Relaxed structures from a DFT study of a vacancy of Si in Si (Fd-3m)

They can include metastable forms and reference structures, such as a clean host or a free molecule. Learned potentials proposed many of the starting structures, and made any amorphous part.

A periodic cell (Si255, charge +1, net moment 1 μB), relaxed in r2SCAN:
255
Lattice="-10.8885 10.8885 10.8885 10.8885 -10.8885 10.8885 10.8885 10.8885 -10.8885" pbc="T T T"
Si 10.891 8.165 -8.165
Si 9.523 12.246 -6.808
Si 8.147 8.159 -5.464
Si 10.89 5.441 -5.442
Si 10.885 10.887 -5.447
Si 8.162 13.606 -5.448
Si 14.972 4.09 -4.087
Si 6.802 6.801 -4.085
Si 12.249 6.807 -4.084
Si 9.514 9.528 -4.097
Si 6.801 12.245 -4.09
Si 10.897 2.716 -2.715
Si 16.343 2.736 -2.733
Si 2.724 5.443 -2.722
Si 8.169 5.441 -2.722
Si 13.61 5.447 -2.723
Si 5.445 8.164 -2.723
Si 10.88 8.165 -2.73
Si 2.721 10.888 -2.723
Si 8.163 10.886 -2.727
Si 5.443 13.607 -2.727
Si 4.084 1.36 -1.361
Si 14.983 1.384 -1.373
Si 1.363 4.083 -1.361
Si 6.818 4.069 -1.362
Si 12.251 4.087 -1.36
Si 4.087 6.8 -1.362
Si 9.526 6.805 -1.363
Si 6.805 9.526 -1.362
Si 12.245 9.527 -1.365
Si 4.083 12.248 -1.362
Si 9.525 12.249 -1.362
Si 1.362 14.97 -1.363
Si 4.084 17.689 -1.365
Si 0.003 -0.001 0
Si 5.444 0 0.001
Si 2.723 2.721 0
Si 8.185 2.702 0.006
Si 13.613 2.725 -0.003
Si 19.051 2.718 -0.007
Si 5.452 5.436 0
Si 10.887 5.446 0.001
Si 2.72 8.163 -0.002
Si 8.166 8.166 -0.001
Si 5.442 10.886 -0.002
Si 2.722 13.61 -0.002
Si 8.162 13.606 -0.001
Si 0.002 16.331 0.001
Si 4.084 -1.358 1.365
Si 1.363 1.361 1.361
Si 6.807 1.357 1.364
Si 12.25 1.369 1.361
Si 17.689 1.356 1.362
Si 4.085 4.081 1.36
Si 9.528 4.083 1.362
Si 14.97 4.087 1.36
Si 1.358 6.802 1.36
Si 6.806 6.804 1.359
Si 12.247 6.806 1.364
Si -1.362 9.528 1.36
Si 4.081 9.525 1.359
Si 9.528 9.526 1.359
Si 1.36 12.25 1.359
Si 6.802 12.246 1.36
Si -1.36 14.971 1.362
Si 4.083 14.972 1.358
Si 1.362 17.69 1.363
Si -1.357 20.414 1.359
Si 5.444 -2.721 2.722
Si 2.722 0.007 2.73
Si 8.169 -0.002 2.723
Si 13.589 -0.049 2.671
Si 19.049 -0.008 2.714
Si -0.003 2.718 2.72
Si 5.444 2.724 2.725
Si 10.884 2.725 2.726
Si 16.326 2.716 2.714
Si 2.721 5.442 2.72
Si 8.163 5.445 2.725
Si 13.61 5.446 2.723
Si -0.001 8.165 2.72
Si 5.444 8.165 2.719
Si 10.885 8.168 2.725
Si -2.719 10.887 2.725
Si 2.722 10.888 2.719
Si 8.169 10.888 2.718
Si 0.002 13.607 2.724
Si 5.445 13.613 2.718
Si -2.719 16.328 2.726
Si 2.724 16.329 2.725
Si 4.083 -4.081 4.082
Si 9.523 -4.09 4.088
Si 1.362 -1.36 4.084
Si 6.806 -1.361 4.085
Si 12.244 -1.374 4.079
Si 17.664 -1.362 4.052
Si 14.972 1.331 4.052
Si 4.084 1.373 4.096
Si 9.526 1.36 4.084
Si 1.36 4.083 4.082
Si 6.803 4.085 4.087
Si 12.248 4.083 4.083
Si 17.691 4.079 4.081
Si -1.361 6.803 4.082
Si 4.081 6.806 4.079
Si 9.523 6.804 4.087
Si -4.07 9.528 4.096
Si 1.362 9.525 4.079
Si 6.808 9.527 4.076
Si -1.359 12.246 4.087
Si 9.528 12.247 4.083
Si 4.084 12.252 4.076
Si -4.083 14.969 4.085
Si 1.36 14.968 4.086
Si -1.36 17.692 4.083
Si 5.445 -5.441 5.441
Si 10.888 -5.446 5.446
Si 2.722 -2.722 5.444
Si 8.163 -2.722 5.447
Si 13.608 -2.726 5.444
Si 5.443 0.004 5.447
Si 10.888 -0.002 5.441
Si 16.323 -0.011 5.435
Si 8.163 2.725 5.448
Si 13.604 2.702 5.425
Si -0.004 5.439 5.441
Si 10.886 5.445 5.447
Si 16.333 5.441 5.442
Si 2.724 8.168 5.441
Si 8.162 8.172 5.449
Si -5.44 10.886 5.448
Si 5.455 10.898 5.43
Si -2.719 13.606 5.448
Si 2.729 13.606 5.448
Si 2.716 2.74 5.463
Si 5.437 5.452 5.45
Si -2.703 8.159 5.463
Si 0.008 10.881 5.45
Si 9.528 -6.806 6.807
Si 6.803 -4.083 6.808
Si 12.248 -4.085 6.806
Si 4.083 -1.361 6.805
Si 9.526 -1.361 6.804
Si 14.967 -1.366 6.805
Si 1.358 1.362 6.808
Si 6.801 1.367 6.809
Si 12.246 1.358 6.803
Si -1.363 4.081 6.805
Si 4.083 4.113 6.834
Si 9.523 4.085 6.808
Si 14.973 4.069 6.792
Si -4.081 6.801 6.808
Si 1.361 6.805 6.797
Si 6.799 6.804 6.811
Si 12.251 6.804 6.804
Si -6.804 9.526 6.806
Si -1.33 9.527 6.835
Si 4.094 9.539 6.782
Si 9.534 9.527 6.802
Si -4.076 12.245 6.809
Si 1.36 12.244 6.81
Si 6.811 12.254 6.8
Si -6.804 14.969 6.805
Si -1.359 14.967 6.807
Si 10.893 -8.164 8.166
Si 8.169 -5.441 8.166
Si 5.442 -2.721 8.168
Si 10.888 -2.721 8.166
Si 2.721 -0.001 8.165
Si 8.163 0.004 8.167
Si -0.001 2.723 8.167
Si 5.434 2.73 8.176
Si 10.885 2.724 8.166
Si -2.72 5.443 8.167
Si 13.61 5.436 8.158
Si 2.7 5.493 8.214
Si 8.16 5.452 8.173
Si 0.051 8.145 8.215
Si -5.444 8.164 8.166
Si 5.437 8.199 8.173
Si 10.892 8.165 8.166
Si -8.164 10.886 8.168
Si -2.713 10.878 8.176
Si 2.754 10.883 8.171
Si 8.181 10.898 8.156
Si -5.44 13.606 8.167
Si 9.534 -9.525 9.527
Si 6.808 -6.799 9.527
Si 4.081 -4.082 9.529
Si 9.528 -4.081 9.527
Si 6.805 -1.361 9.528
Si 12.246 -1.358 9.526
Si 4.079 1.359 9.532
Si 9.514 1.373 9.526
Si -4.083 4.081 9.526
Si 1.354 4.085 9.539
Si 6.776 4.113 9.527
Si -1.357 6.798 9.539
Si 9.532 6.806 9.529
Si -9.525 9.525 9.529
Si -4.084 9.522 9.532
Si 6.828 9.539 9.516
Si -1.33 12.22 9.527
Si 4.058 6.901 9.552
Si 1.462 9.502 9.553
Si 5.444 -5.441 10.889
Si 10.886 -5.448 10.886
Si 2.72 -2.721 10.891
Si 8.166 -2.722 10.888
Si -0.001 -0.001 10.886
Si 5.445 -0.001 10.89
Si 10.881 0.007 10.888
Si 2.719 2.721 10.891
Si 8.147 2.74 10.895
Si -5.444 5.443 10.886
Si 0 5.443 10.902
Si 5.396 5.493 10.911
Si -8.165 8.163 10.89
Si -2.722 8.163 10.891
Si 8.17 8.168 10.886
Si 0.051 10.84 10.909
Si 5.439 10.883 10.856
Si 4.058 9.503 12.149
Si 6.814 6.805 12.249
Si 9.524 -6.809 12.25
Si 6.806 -4.082 12.25
Si 4.087 -1.361 12.253
Si 1.36 1.359 12.251
Si 6.803 1.362 12.253
Si -1.367 4.076 12.255
Si 4.071 4.085 12.256
Si -4.085 6.803 12.25
Si 1.355 6.796 12.255
Si -1.357 9.514 12.255
Si 8.163 -5.447 13.609
Si 5.452 -2.723 13.618
Si 2.724 -0.001 13.611
Si -0.001 2.719 13.611
Si 5.444 2.723 13.612
Si -2.724 5.443 13.611
Si 2.708 5.443 13.611
Si 5.395 8.144 13.559
Si 0.001 8.151 13.609
Si 4.085 -4.083 14.973
Si 1.363 -1.362 14.971
Si 4.084 1.361 14.974
Si -4.085 4.083 14.971
Si 1.355 4.076 14.977
Si 4.071 6.798 14.968
Si 2.723 -2.723 16.333
Si 0.004 0 16.33
Si -2.718 2.725 16.329
Si 2.723 2.717 16.337
Si 5.443 5.443 16.33
Si 1.361 1.357 17.697
